Relaxed structures: P4/mbm Hf3Si2(100) on Fm-3m CaO(100)

4 cells of Hf3Si2(100) on 9 of CaO(100), with [012] along [011]; the film is strained by +2.9% and −1.4% in the plane and +0.0% along its normal. The learned potential PET-MAD placed the film on the substrate, for up to three pairs of terminations. DFT then relaxed up to 6 Å on each side of the interface, with the rest of the substrate held and the rest of the film rigid, and the same atoms of each slab alone.

The interface (72 Ca, 48 Hf, 72 O and 32 Si atoms), relaxed in r2SCAN+rVV10:
224
Lattice="10.1675 0 0 0 10.1675 0 0 0 46.08" pbc="T T F"
Ca 1.696 1.692 6.994
Ca 5.085 1.692 6.994
Ca 8.474 1.692 6.994
O -0.001 3.386 7.025
O 3.389 3.386 7.025
O 6.778 3.386 7.025
Ca 1.696 5.081 6.994
Ca 5.085 5.081 6.994
Ca 8.474 5.081 6.994
O -0.001 6.775 7.025
O 3.389 6.775 7.025
O 6.778 6.775 7.025
Ca 1.696 8.47 6.994
Ca 5.085 8.47 6.994
Ca 8.474 8.47 6.994
O -0.001 10.165 7.025
O 3.389 10.165 7.025
O 6.778 10.165 7.025
O 1.694 1.694 9.37
O 5.083 1.694 9.37
O 8.472 1.694 9.37
Ca 0.001 3.388 9.36
Ca 3.39 3.388 9.36
Ca 6.779 3.388 9.36
O 1.694 5.084 9.37
O 5.083 5.084 9.37
O 8.472 5.084 9.37
Ca 0.001 6.777 9.36
Ca 3.39 6.777 9.36
Ca 6.779 6.777 9.36
O 1.694 8.473 9.37
O 5.083 8.473 9.37
O 8.472 8.473 9.37
Ca 0.001 10.166 9.36
Ca 3.39 10.166 9.36
Ca 6.779 10.166 9.36
O 0 0 11.752
O 3.389 0 11.752
O 6.778 0 11.752
Ca 1.695 1.695 11.752
Ca 5.084 1.695 11.752
Ca 8.473 1.695 11.752
O 0 3.389 11.752
O 3.389 3.389 11.752
O 6.778 3.389 11.752
Ca 1.695 5.084 11.752
Ca 5.084 5.084 11.752
Ca 8.473 5.084 11.752
O 0 6.778 11.752
O 3.389 6.778 11.752
O 6.778 6.778 11.752
Ca 1.695 8.473 11.752
Ca 5.084 8.473 11.752
Ca 8.473 8.473 11.752
Ca 0 0 14.149
Ca 3.389 0 14.149
Ca 6.778 0 14.149
O 1.695 1.695 14.149
O 5.084 1.695 14.149
O 8.473 1.695 14.149
Ca 0 3.389 14.149
Ca 3.389 3.389 14.149
Ca 6.778 3.389 14.149
O 1.695 5.084 14.149
O 5.084 5.084 14.149
O 8.473 5.084 14.149
Ca 0 6.778 14.149
Ca 3.389 6.778 14.149
Ca 6.778 6.778 14.149
O 1.695 8.473 14.149
O 5.084 8.473 14.149
O 8.473 8.473 14.149
O 0 0 16.545
O 3.389 0 16.545
O 6.778 0 16.545
Ca 1.695 1.695 16.545
Ca 5.084 1.695 16.545
Ca 8.473 1.695 16.545
O 0 3.389 16.545
O 3.389 3.389 16.545
O 6.778 3.389 16.545
Ca 1.695 5.084 16.545
Ca 5.084 5.084 16.545
Ca 8.473 5.084 16.545
O 0 6.778 16.545
O 3.389 6.778 16.545
O 6.778 6.778 16.545
Ca 1.695 8.473 16.545
Ca 5.084 8.473 16.545
Ca 8.473 8.473 16.545
Ca 0 0 18.942
Ca 3.389 0 18.942
Ca 6.778 0 18.942
O 1.695 1.695 18.942
O 5.084 1.695 18.942
O 8.473 1.695 18.942
Ca 0 3.389 18.942
Ca 3.389 3.389 18.942
Ca 6.778 3.389 18.942
O 1.695 5.084 18.942
O 5.084 5.084 18.942
O 8.473 5.084 18.942
Ca 0 6.778 18.942
Ca 3.389 6.778 18.942
Ca 6.778 6.778 18.942
O 1.695 8.473 18.942
O 5.084 8.473 18.942
O 8.473 8.473 18.942
Ca 5.06 1.706 21.323
Ca 8.445 1.685 21.315
O 6.808 3.347 21.323
Ca 1.706 5.113 21.311
Ca 5.119 5.063 21.331
Ca 8.444 5.112 21.291
O 0.041 6.749 21.323
O 3.406 6.788 21.325
O 6.742 6.813 21.317
Ca 8.491 8.438 21.329
Ca 1.683 8.497 21.322
Ca 5.074 8.481 21.275
O 6.767 10.149 21.324
O 3.376 0.012 21.352
O 10.154 0.06 21.37
Ca 1.686 1.703 21.363
O 0.005 3.386 21.373
O 3.329 3.402 21.371
O 5.041 1.648 23.547
O 8.468 5.088 23.51
O 1.736 8.514 23.547
Ca 10.004 3.578 23.644
O 5.115 5.08 23.57
Ca 3.441 6.872 23.627
O 8.472 8.442 23.568
Ca 6.678 10.11 23.623
Ca 3.555 3.369 23.807
Ca 6.899 6.655 23.8
Ca 0.015 10.007 23.802
Ca 10.151 6.866 23.949
Ca 3.299 0.085 23.967
O 1.474 1.907 24.037
Ca 6.7 3.403 23.954
O 8.369 1.52 24.102
O 1.857 5.18 24.095
O 5.083 8.467 24.055
Hf 0.923 2.45 26.031
Hf 8.208 0.93 26.104
Hf 2.441 5.333 26.103
Hf 5.242 8.305 26.113
Si 8.505 5.031 26.885
Si 6.161 2.565 26.951
Si 0.809 7.381 26.951
Si 3.464 10.077 27.014
Hf 5.72 5.29 27.259
Hf 8.252 7.818 27.262
Hf 3.427 2.631 27.473
Hf 0.742 10.116 27.474
Hf 5.827 0.183 28.367
Hf 8.442 2.712 28.413
Hf 0.658 5.099 28.412
Hf 3.191 7.714 28.366
Si 3.456 4.987 28.708
Si 5.99 7.55 28.68
Si 8.554 10.083 28.709
Si 0.994 2.379 28.77
Hf 2.866 0.507 29.642
Hf 5.445 3.116 29.593
Hf 7.923 5.615 29.556
Hf 0.256 8.095 29.594
Si 4.759 8.781 30.437
Si 7.319 1.165 30.458
Si 9.868 3.672 30.504
Si 2.207 6.221 30.457
Hf 10.098 0.893 30.823
Hf 2.479 3.442 30.823
Hf 4.996 6.011 30.791
Hf 7.529 8.544 30.792
Hf 5.002 0.912 31.88
Hf 7.544 3.453 31.88
Hf 10.086 5.995 31.88
Hf 2.46 8.537 31.88
Si 2.229 1.143 32.226
Si 4.771 3.685 32.226
Si 7.313 6.227 32.226
Si 9.855 8.769 32.226
Hf 7.938 0.522 33.092
Hf 0.312 3.064 33.092
Hf 2.854 5.606 33.092
Hf 5.396 8.148 33.092
Si 6.02 2.446 33.962
Si 8.562 4.988 33.962
Si 0.936 7.53 33.962
Si 3.478 10.072 33.962
Hf 0.692 0.142 34.29
Hf 3.234 2.684 34.29
Hf 5.776 5.226 34.29
Hf 8.318 7.768 34.29
Hf 5.794 0.125 35.37
Hf 8.336 2.667 35.37
Hf 0.71 5.209 35.37
Hf 3.252 7.751 35.37
Si 0.939 2.438 35.738
Si 3.48 4.98 35.738
Si 6.022 7.522 35.738
Si 8.564 10.064 35.738
Hf 2.847 0.528 36.524
Hf 5.389 3.07 36.524
Hf 7.931 5.611 36.524
Hf 0.305 8.153 36.524
Si 7.303 1.157 37.49
Si 9.845 3.699 37.49
Si 2.219 6.241 37.49
Si 4.761 8.783 37.49
Hf 10.103 0.899 37.818
Hf 2.477 3.441 37.818
Hf 5.019 5.983 37.818
Hf 7.561 8.525 37.818
Hf 4.903 1.015 38.719
Hf 7.445 3.557 38.719
Hf 9.987 6.099 38.719
Hf 2.361 8.641 38.719
Si 2.289 1.087 39.116
Si 4.831 3.629 39.116
Si 7.373 6.17 39.116
Si 9.915 8.712 39.116

The strained slab of P4/mbm Hf3Si2(100) alone (48 Hf and 32 Si atoms), relaxed in r2SCAN+rVV10:
80
Lattice="10.1675 0 0 0 10.1675 0 0 0 25.92" pbc="T T F"
Hf 7.908 0.545 6.52
Hf 0.282 3.087 6.52
Hf 2.824 5.629 6.52
Hf 5.366 8.171 6.52
Si 6.01 2.444 7.206
Si 8.552 4.986 7.206
Si 0.926 7.527 7.206
Si 3.468 10.069 7.206
Hf 0.693 0.135 7.593
Hf 3.235 2.677 7.593
Hf 5.777 5.219 7.593
Hf 8.319 7.761 7.593
Hf 5.781 0.131 8.675
Hf 8.323 2.673 8.675
Hf 0.697 5.215 8.675
Hf 3.239 7.756 8.675
Si 0.925 2.445 9.006
Si 3.467 4.986 9.006
Si 6.009 7.528 9.006
Si 8.551 10.07 9.006
Hf 2.833 0.537 9.871
Hf 5.375 3.079 9.871
Hf 7.917 5.621 9.871
Hf 0.291 8.163 9.871
Si 7.289 1.165 10.755
Si 9.83 3.707 10.755
Si 2.205 6.249 10.755
Si 4.747 8.791 10.755
Hf 10.074 0.921 11.087
Hf 2.449 3.463 11.087
Hf 4.991 6.005 11.087
Hf 7.532 8.547 11.087
Hf 4.981 0.93 12.164
Hf 7.523 3.472 12.164
Hf 10.065 6.013 12.164
Hf 2.439 8.555 12.164
Si 2.208 1.161 12.509
Si 4.75 3.703 12.509
Si 7.292 6.245 12.509
Si 9.834 8.787 12.509
Hf 7.917 0.541 13.376
Hf 0.291 3.083 13.376
Hf 2.833 5.624 13.376
Hf 5.375 8.166 13.376
Si 5.999 2.464 14.245
Si 8.541 5.006 14.245
Si 0.915 7.548 14.245
Si 3.457 10.09 14.245
Hf 0.671 0.16 14.573
Hf 3.213 2.702 14.573
Hf 5.755 5.244 14.573
Hf 8.297 7.786 14.573
Hf 5.773 0.143 15.653
Hf 8.315 2.685 15.653
Hf 0.69 5.227 15.653
Hf 3.231 7.769 15.653
Si 0.918 2.457 16.021
Si 3.46 4.998 16.021
Si 6.002 7.54 16.021
Si 8.543 10.082 16.021
Hf 2.826 0.546 16.807
Hf 5.368 3.088 16.807
Hf 7.91 5.63 16.807
Hf 0.284 8.171 16.807
Si 7.282 1.175 17.774
Si 9.824 3.717 17.774
Si 2.198 6.259 17.774
Si 4.74 8.801 17.774
Hf 10.082 0.918 18.102
Hf 2.457 3.46 18.102
Hf 4.998 6.001 18.102
Hf 7.54 8.543 18.102
Hf 4.882 1.033 19.003
Hf 7.424 3.575 19.003
Hf 9.966 6.117 19.003
Hf 2.34 8.659 19.003
Si 2.269 1.105 19.4
Si 4.811 3.647 19.4
Si 7.353 6.189 19.4
Si 9.895 8.73 19.4

The interface (72 Ca, 48 Hf, 72 O and 32 Si atoms), relaxed in r2SCAN+rVV10:
224
Lattice="10.1675 0 0 0 10.1675 0 0 0 46.08" pbc="T T F"
Ca 1.696 1.692 7.078
Ca 5.085 1.692 7.078
Ca 8.474 1.692 7.078
O -0.001 3.386 7.109
O 3.389 3.386 7.109
O 6.778 3.386 7.109
Ca 1.696 5.081 7.078
Ca 5.085 5.081 7.078
Ca 8.474 5.081 7.078
O -0.001 6.775 7.109
O 3.389 6.775 7.109
O 6.778 6.775 7.109
Ca 1.696 8.47 7.078
Ca 5.085 8.47 7.078
Ca 8.474 8.47 7.078
O -0.001 10.165 7.109
O 3.389 10.165 7.109
O 6.778 10.165 7.109
Ca 0.001 3.388 9.444
Ca 3.39 3.388 9.444
Ca 6.779 3.388 9.444
Ca 0.001 6.777 9.444
Ca 3.39 6.777 9.444
Ca 6.779 6.777 9.444
Ca 0.001 10.166 9.444
Ca 3.39 10.166 9.444
Ca 6.779 10.166 9.444
O 1.694 1.694 9.454
O 5.083 1.694 9.454
O 8.472 1.694 9.454
O 1.694 5.084 9.454
O 5.083 5.084 9.454
O 8.472 5.084 9.454
O 1.694 8.473 9.454
O 5.083 8.473 9.454
O 8.472 8.473 9.454
O 0 0 11.835
O 3.389 0 11.835
O 6.778 0 11.835
Ca 1.695 1.695 11.835
Ca 5.084 1.695 11.835
Ca 8.473 1.695 11.835
O 0 3.389 11.835
O 3.389 3.389 11.835
O 6.778 3.389 11.835
Ca 1.695 5.084 11.835
Ca 5.084 5.084 11.835
Ca 8.473 5.084 11.835
O 0 6.778 11.835
O 3.389 6.778 11.835
O 6.778 6.778 11.835
Ca 1.695 8.473 11.835
Ca 5.084 8.473 11.835
Ca 8.473 8.473 11.835
Ca 0 0 14.232
Ca 3.389 0 14.232
Ca 6.778 0 14.232
O 1.695 1.695 14.232
O 5.084 1.695 14.232
O 8.473 1.695 14.232
Ca 0 3.389 14.232
Ca 3.389 3.389 14.232
Ca 6.778 3.389 14.232
O 1.695 5.084 14.232
O 5.084 5.084 14.232
O 8.473 5.084 14.232
Ca 0 6.778 14.232
Ca 3.389 6.778 14.232
Ca 6.778 6.778 14.232
O 1.695 8.473 14.232
O 5.084 8.473 14.232
O 8.473 8.473 14.232
O 0 0 16.628
O 3.389 0 16.628
O 6.778 0 16.628
Ca 1.695 1.695 16.628
Ca 5.084 1.695 16.628
Ca 8.473 1.695 16.628
O 0 3.389 16.628
O 3.389 3.389 16.628
O 6.778 3.389 16.628
Ca 1.695 5.084 16.628
Ca 5.084 5.084 16.628
Ca 8.473 5.084 16.628
O 0 6.778 16.628
O 3.389 6.778 16.628
O 6.778 6.778 16.628
Ca 1.695 8.473 16.628
Ca 5.084 8.473 16.628
Ca 8.473 8.473 16.628
Ca 0 0 19.025
Ca 3.389 0 19.025
Ca 6.778 0 19.025
O 1.695 1.695 19.025
O 5.084 1.695 19.025
O 8.473 1.695 19.025
Ca 0 3.389 19.025
Ca 3.389 3.389 19.025
Ca 6.778 3.389 19.025
O 1.695 5.084 19.025
O 5.084 5.084 19.025
O 8.473 5.084 19.025
Ca 0 6.778 19.025
Ca 3.389 6.778 19.025
Ca 6.778 6.778 19.025
O 1.695 8.473 19.025
O 5.084 8.473 19.025
O 8.473 8.473 19.025
Ca 8.47 5.104 21.34
O 6.779 6.793 21.339
O 6.701 0.019 21.447
Ca 1.68 1.71 21.385
Ca 5.103 1.728 21.423
Ca 8.511 1.687 21.415
O 3.452 3.363 21.419
O 6.806 3.42 21.401
O 10.144 3.424 21.384
Ca 1.72 5.045 21.418
Ca 5.1 5.14 21.42
O 10.148 6.759 21.408
O 3.381 6.851 21.448
Ca 1.653 8.44 21.397
Ca 5.094 8.464 21.406
Ca 8.42 8.471 21.422
O 0.027 10.113 21.424
O 3.398 10.135 21.49
O 1.724 1.705 23.587
O 8.539 1.686 23.639
O 1.747 5.027 23.647
O 5.158 5.245 23.647
Ca 6.912 3.584 23.716
Ca 10.053 6.699 23.728
O 8.334 8.453 23.651
Ca 3.058 0.032 23.794
Ca 6.869 0.067 23.884
Ca 0.157 3.258 23.891
Ca 3.371 6.635 23.907
Ca 3.442 3.448 23.959
Ca 10.006 10.142 24
O 5.454 1.941 24.214
O 8.626 5.003 24.236
O 1.558 8.22 24.151
Ca 6.7 6.91 24.41
O 4.842 8.797 24.435
Hf 5.965 2.081 26.261
Hf 8.794 4.854 26.319
Hf 1.416 7.711 26.262
Hf 4.252 9.431 26.341
Si 1.419 0.23 26.73
Si 3.272 2.072 26.737
Si 6.067 4.814 26.702
Si 8.854 7.592 26.689
Hf 9.256 1.789 27.448
Hf 1.716 4.414 27.436
Hf 4.118 6.713 27.584
Hf 6.96 9.546 27.583
Si 7.376 3.677 28.369
Si 9.996 6.29 28.357
Si 4.824 1.108 28.466
Si 2.396 8.844 28.46
Hf 7.181 6.49 28.702
Hf 4.593 3.862 28.788
Hf 9.808 9.072 28.783
Hf 2.092 1.407 29.018
Hf 7.156 1.413 29.827
Hf 9.703 3.967 29.772
Hf 2.087 6.514 29.824
Hf 4.684 8.986 29.851
Si 9.898 1.206 30.167
Si 2.294 3.771 30.165
Si 4.877 6.223 30.169
Si 7.448 8.792 30.17
Hf 6.786 4.337 31.025
Hf 9.334 6.884 31.023
Hf 4.251 1.806 31.07
Hf 1.696 9.417 31.068
Si 8.695 2.432 31.914
Si 1.069 4.974 31.914
Si 3.611 7.516 31.914
Si 6.153 10.058 31.914
Hf 1.3 2.201 32.258
Hf 3.842 4.743 32.258
Hf 6.384 7.285 32.258
Hf 8.926 9.827 32.258
Hf 6.384 2.202 33.328
Hf 8.926 4.744 33.328
Hf 1.3 7.285 33.328
Hf 3.842 9.827 33.328
Si 3.611 2.433 33.673
Si 6.153 4.975 33.673
Si 8.695 7.517 33.673
Si 1.069 10.059 33.673
Hf 9.321 1.804 34.513
Hf 1.696 4.346 34.513
Hf 4.238 6.888 34.513
Hf 6.78 9.43 34.513
Si 4.863 1.181 35.4
Si 7.405 3.723 35.4
Si 9.947 6.265 35.4
Si 2.321 8.807 35.4
Hf 2.111 1.391 35.76
Hf 4.652 3.933 35.76
Hf 7.194 6.475 35.76
Hf 9.736 9.017 35.76
Hf 7.196 1.389 36.768
Hf 9.738 3.931 36.768
Hf 2.112 6.473 36.768
Hf 4.654 9.015 36.768
Si 9.957 1.169 37.117
Si 2.332 3.711 37.117
Si 4.874 6.253 37.117
Si 7.416 8.795 37.117
Hf 4.229 1.804 38.071
Hf 6.771 4.346 38.071
Hf 9.313 6.888 38.071
Hf 1.688 9.43 38.071
Si 8.741 2.387 38.828
Si 1.116 4.928 38.828
Si 3.658 7.47 38.828
Si 6.199 10.012 38.828
Hf 1.286 2.215 39.084
Hf 3.828 4.757 39.084
Hf 6.37 7.298 39.084
Hf 8.912 9.84 39.084

The strained slab of P4/mbm Hf3Si2(100) alone (48 Hf and 32 Si atoms), relaxed in r2SCAN+rVV10:
80
Lattice="10.1675 0 0 0 10.1675 0 0 0 25.6" pbc="T T F"
Hf 6.385 2.238 6.482
Hf 8.923 4.784 6.476
Hf 1.302 7.322 6.482
Hf 3.839 9.868 6.475
Si 3.678 2.405 6.732
Si 6.219 4.945 6.732
Si 8.762 7.489 6.732
Si 1.135 10.029 6.732
Hf 9.338 1.843 7.525
Hf 1.695 4.367 7.525
Hf 4.255 6.928 7.525
Hf 6.777 9.45 7.525
Si 4.882 1.198 8.46
Si 7.426 3.741 8.46
Si 9.966 6.282 8.46
Si 2.342 8.825 8.46
Hf 2.11 1.429 8.798
Hf 4.653 3.971 8.797
Hf 7.195 6.512 8.798
Hf 9.736 9.055 8.797
Hf 7.194 1.429 9.831
Hf 9.734 3.973 9.832
Hf 2.11 6.513 9.831
Hf 4.65 9.057 9.832
Si 9.955 1.211 10.181
Si 2.329 3.753 10.181
Si 4.871 6.295 10.181
Si 7.412 8.836 10.181
Hf 4.244 1.838 11.064
Hf 6.785 4.379 11.064
Hf 9.328 6.922 11.064
Hf 1.702 9.463 11.064
Si 8.698 2.467 11.926
Si 1.072 5.009 11.926
Si 3.614 7.551 11.926
Si 6.156 10.093 11.926
Hf 1.303 2.237 12.27
Hf 3.845 4.779 12.27
Hf 6.387 7.321 12.27
Hf 8.929 9.862 12.27
Hf 6.387 2.237 13.339
Hf 8.929 4.779 13.339
Hf 1.303 7.321 13.339
Hf 3.845 9.863 13.339
Si 3.614 2.468 13.685
Si 6.156 5.01 13.685
Si 8.698 7.552 13.685
Si 1.072 10.094 13.685
Hf 9.324 1.839 14.525
Hf 1.699 4.381 14.525
Hf 4.24 6.923 14.525
Hf 6.782 9.465 14.525
Si 4.866 1.216 15.412
Si 7.408 3.758 15.412
Si 9.95 6.3 15.412
Si 2.324 8.842 15.412
Hf 2.113 1.427 15.772
Hf 4.655 3.969 15.772
Hf 7.197 6.51 15.772
Hf 9.739 9.052 15.772
Hf 7.199 1.424 16.78
Hf 9.74 3.966 16.78
Hf 2.115 6.508 16.78
Hf 4.657 9.05 16.78
Si 9.96 1.205 17.128
Si 2.335 3.746 17.128
Si 4.877 6.288 17.128
Si 7.418 8.83 17.128
Hf 4.232 1.839 18.083
Hf 6.774 4.381 18.083
Hf 9.316 6.923 18.083
Hf 1.69 9.465 18.083
Si 8.744 2.422 18.839
Si 1.119 4.964 18.839
Si 3.66 7.505 18.839
Si 6.202 10.047 18.839
Hf 1.289 2.25 19.096
Hf 3.831 4.792 19.096
Hf 6.372 7.334 19.096
Hf 8.914 9.876 19.096

The interface (72 Ca, 48 Hf, 72 O and 32 Si atoms), relaxed in r2SCAN+rVV10:
224
Lattice="10.1675 0 0 0 10.1675 0 0 0 46.08" pbc="T T F"
Ca 1.696 1.692 6.862
Ca 5.085 1.692 6.862
Ca 8.474 1.692 6.862
O -0.001 3.386 6.894
O 3.389 3.386 6.894
O 6.778 3.386 6.894
Ca 1.696 5.081 6.862
Ca 5.085 5.081 6.862
Ca 8.474 5.081 6.862
O -0.001 6.775 6.894
O 3.389 6.775 6.894
O 6.778 6.775 6.894
Ca 1.696 8.47 6.862
Ca 5.085 8.47 6.862
Ca 8.474 8.47 6.862
O -0.001 10.165 6.894
O 3.389 10.165 6.894
O 6.778 10.165 6.894
O 1.694 1.694 9.238
O 5.083 1.694 9.238
O 8.472 1.694 9.238
Ca 0.001 3.388 9.228
Ca 3.39 3.388 9.228
Ca 6.779 3.388 9.228
O 1.694 5.084 9.238
O 5.083 5.084 9.238
O 8.472 5.084 9.238
Ca 0.001 6.777 9.228
Ca 3.39 6.777 9.228
Ca 6.779 6.777 9.228
O 1.694 8.473 9.238
O 5.083 8.473 9.238
O 8.472 8.473 9.238
Ca 0.001 10.166 9.228
Ca 3.39 10.166 9.228
Ca 6.779 10.166 9.228
O 0 0 11.62
O 3.389 0 11.62
O 6.778 0 11.62
Ca 1.695 1.695 11.62
Ca 5.084 1.695 11.62
Ca 8.473 1.695 11.62
O 0 3.389 11.62
O 3.389 3.389 11.62
O 6.778 3.389 11.62
Ca 1.695 5.084 11.62
Ca 5.084 5.084 11.62
Ca 8.473 5.084 11.62
O 0 6.778 11.62
O 3.389 6.778 11.62
O 6.778 6.778 11.62
Ca 1.695 8.473 11.62
Ca 5.084 8.473 11.62
Ca 8.473 8.473 11.62
Ca 0 0 14.017
Ca 3.389 0 14.017
Ca 6.778 0 14.017
O 1.695 1.695 14.017
O 5.084 1.695 14.017
O 8.473 1.695 14.017
Ca 0 3.389 14.017
Ca 3.389 3.389 14.017
Ca 6.778 3.389 14.017
O 1.695 5.084 14.017
O 5.084 5.084 14.017
O 8.473 5.084 14.017
Ca 0 6.778 14.017
Ca 3.389 6.778 14.017
Ca 6.778 6.778 14.017
O 1.695 8.473 14.017
O 5.084 8.473 14.017
O 8.473 8.473 14.017
O 0 0 16.413
O 3.389 0 16.413
O 6.778 0 16.413
Ca 1.695 1.695 16.413
Ca 5.084 1.695 16.413
Ca 8.473 1.695 16.413
O 0 3.389 16.413
O 3.389 3.389 16.413
O 6.778 3.389 16.413
Ca 1.695 5.084 16.413
Ca 5.084 5.084 16.413
Ca 8.473 5.084 16.413
O 0 6.778 16.413
O 3.389 6.778 16.413
O 6.778 6.778 16.413
Ca 1.695 8.473 16.413
Ca 5.084 8.473 16.413
Ca 8.473 8.473 16.413
Ca 0 0 18.81
Ca 3.389 0 18.81
Ca 6.778 0 18.81
O 1.695 1.695 18.81
O 5.084 1.695 18.81
O 8.473 1.695 18.81
Ca 0 3.389 18.81
Ca 3.389 3.389 18.81
Ca 6.778 3.389 18.81
O 1.695 5.084 18.81
O 5.084 5.084 18.81
O 8.473 5.084 18.81
Ca 0 6.778 18.81
Ca 3.389 6.778 18.81
Ca 6.778 6.778 18.81
O 1.695 8.473 18.81
O 5.084 8.473 18.81
O 8.473 8.473 18.81
Ca 1.681 1.697 21.112
Ca 8.474 8.489 21.114
O 3.351 0.031 21.217
O 10.162 0.01 21.24
Ca 5.083 1.677 21.185
Ca 8.459 1.712 21.227
O 0.039 3.355 21.236
O 3.341 3.354 21.229
O 6.764 3.404 21.161
Ca 1.69 5.08 21.229
Ca 5.07 5.093 21.189
Ca 8.49 5.086 21.185
O 3.4 6.77 21.193
O 6.813 6.826 21.232
O 10.138 6.821 21.217
Ca 1.713 8.46 21.186
Ca 5.091 8.477 21.23
O 6.817 10.129 21.237
O 5.041 1.697 23.403
O 8.465 5.136 23.403
O 1.702 8.476 23.399
O 8.466 1.711 23.487
Ca 6.755 3.405 23.544
O 1.709 5.05 23.524
O 5.048 5.105 23.48
O 5.13 8.454 23.528
Ca 10.159 0.038 23.613
Ca 3.425 3.398 23.599
Ca 6.756 6.723 23.597
Ca 0.123 6.733 23.659
Ca 3.396 6.769 23.683
Ca 3.453 10.044 23.667
Ca 6.698 0.125 23.788
Ca 10.038 3.489 23.791
O 1.489 1.638 24.403
O 8.571 8.718 24.413
Si 1.593 8.643 26.275
Si 4.275 1.061 26.388
Hf 1.634 1.211 26.39
Si 9.188 5.962 26.402
Hf 9.021 8.598 26.392
Si 6.729 3.532 26.493
Hf 4.136 3.655 26.935
Hf 6.595 6.12 26.95
Hf 1.383 6.319 27.658
Hf 3.923 8.865 27.652
Hf 6.509 1.213 27.76
Hf 9.039 3.732 27.769
Si 9.351 0.89 27.912
Si 1.673 3.454 28.007
Si 6.789 8.579 28.014
Si 4.189 6.056 28.068
Hf 1.036 9.208 28.936
Hf 3.581 1.568 28.986
Hf 6.13 4.114 29.039
Hf 8.68 6.665 28.991
Si 8.065 2.18 29.794
Si 0.431 4.747 29.778
Si 2.948 7.298 29.765
Si 5.497 9.818 29.776
Hf 0.648 1.962 30.111
Hf 3.18 4.513 30.135
Hf 5.732 7.067 30.135
Hf 8.282 9.598 30.113
Hf 5.745 1.951 31.217
Hf 8.297 4.502 31.218
Hf 0.656 7.059 31.192
Hf 3.188 9.592 31.191
Si 2.957 2.202 31.559
Si 5.499 4.744 31.559
Si 8.041 7.286 31.559
Si 0.415 9.828 31.559
Hf 8.665 1.582 32.426
Hf 1.04 4.123 32.426
Hf 3.582 6.665 32.426
Hf 6.124 9.207 32.426
Si 4.206 0.963 33.295
Si 6.748 3.505 33.295
Si 9.289 6.047 33.295
Si 1.664 8.589 33.295
Hf 1.433 1.193 33.638
Hf 3.975 3.735 33.638
Hf 6.516 6.277 33.638
Hf 9.058 8.819 33.638
Hf 6.517 1.192 34.688
Hf 9.059 3.734 34.688
Hf 1.433 6.276 34.688
Hf 3.975 8.818 34.688
Si 9.288 0.964 35.035
Si 1.662 3.505 35.035
Si 4.204 6.047 35.035
Si 6.746 8.589 35.035
Hf 3.581 1.582 35.912
Hf 6.123 4.124 35.912
Hf 8.665 6.666 35.912
Hf 1.039 9.208 35.912
Si 8.028 2.223 36.775
Si 0.402 4.764 36.775
Si 2.944 7.306 36.775
Si 5.486 9.848 36.775
Hf 0.631 1.993 37.113
Hf 3.173 4.535 37.113
Hf 5.715 7.077 37.113
Hf 8.257 9.618 37.113
Hf 5.734 1.973 38.176
Hf 8.276 4.515 38.176
Hf 0.65 7.057 38.176
Hf 3.192 9.599 38.176
Si 2.968 2.198 38.535
Si 5.51 4.74 38.535
Si 8.051 7.282 38.535
Si 0.426 9.823 38.535
Hf 8.701 1.547 39.279
Hf 1.075 4.089 39.279
Hf 3.617 6.631 39.279
Hf 6.159 9.173 39.279

The strained slab of P4/mbm Hf3Si2(100) alone (48 Hf and 32 Si atoms), relaxed in r2SCAN+rVV10:
80
Lattice="10.1675 0 0 0 10.1675 0 0 0 25.92" pbc="T T F"
Si 4.148 1.021 6.463
Si 6.69 3.563 6.463
Si 9.232 6.104 6.463
Si 1.607 8.646 6.463
Hf 1.552 1.076 6.921
Hf 4.093 3.618 6.921
Hf 6.635 6.159 6.921
Hf 9.177 8.701 6.921
Hf 6.466 1.245 7.8
Hf 9.008 3.787 7.8
Hf 1.383 6.329 7.8
Hf 3.924 8.87 7.8
Si 9.3 0.953 8.145
Si 1.674 3.495 8.145
Si 4.216 6.036 8.145
Si 6.758 8.578 8.145
Hf 3.574 1.595 9.103
Hf 6.116 4.137 9.103
Hf 8.658 6.679 9.103
Hf 1.032 9.221 9.103
Si 8.037 2.217 9.891
Si 0.411 4.758 9.891
Si 2.953 7.3 9.891
Si 5.495 9.842 9.891
Hf 0.64 1.987 10.248
Hf 3.182 4.529 10.248
Hf 5.724 7.071 10.248
Hf 8.266 9.613 10.248
Hf 5.737 1.975 11.325
Hf 8.279 4.517 11.325
Hf 0.654 7.059 11.325
Hf 3.195 9.601 11.325
Si 2.949 2.218 11.679
Si 5.491 4.76 11.679
Si 8.032 7.301 11.679
Si 0.407 9.843 11.679
Hf 8.657 1.597 12.546
Hf 1.032 4.139 12.546
Hf 3.573 6.681 12.546
Hf 6.115 9.223 12.546
Si 4.197 0.979 13.416
Si 6.739 3.521 13.416
Si 9.281 6.063 13.416
Si 1.655 8.604 13.416
Hf 1.424 1.208 13.758
Hf 3.966 3.75 13.758
Hf 6.508 6.292 13.758
Hf 9.05 8.834 13.758
Hf 6.508 1.207 14.808
Hf 9.05 3.749 14.808
Hf 1.425 6.291 14.808
Hf 3.966 8.833 14.808
Si 9.279 0.979 15.155
Si 1.654 3.521 15.155
Si 4.196 6.063 15.155
Si 6.737 8.605 15.155
Hf 3.573 1.598 16.032
Hf 6.115 4.139 16.032
Hf 8.657 6.681 16.032
Hf 1.031 9.223 16.032
Si 8.019 2.238 16.895
Si 0.394 4.78 16.895
Si 2.936 7.322 16.895
Si 5.478 9.864 16.895
Hf 0.623 2.008 17.233
Hf 3.165 4.55 17.233
Hf 5.707 7.092 17.233
Hf 8.248 9.634 17.233
Hf 5.726 1.989 18.296
Hf 8.268 4.53 18.296
Hf 0.642 7.072 18.296
Hf 3.184 9.614 18.296
Si 2.959 2.213 18.656
Si 5.501 4.755 18.656
Si 8.043 7.297 18.656
Si 0.417 9.839 18.656
Hf 8.693 1.563 19.399
Hf 1.067 4.105 19.399
Hf 3.609 6.647 19.399
Hf 6.151 9.189 19.399
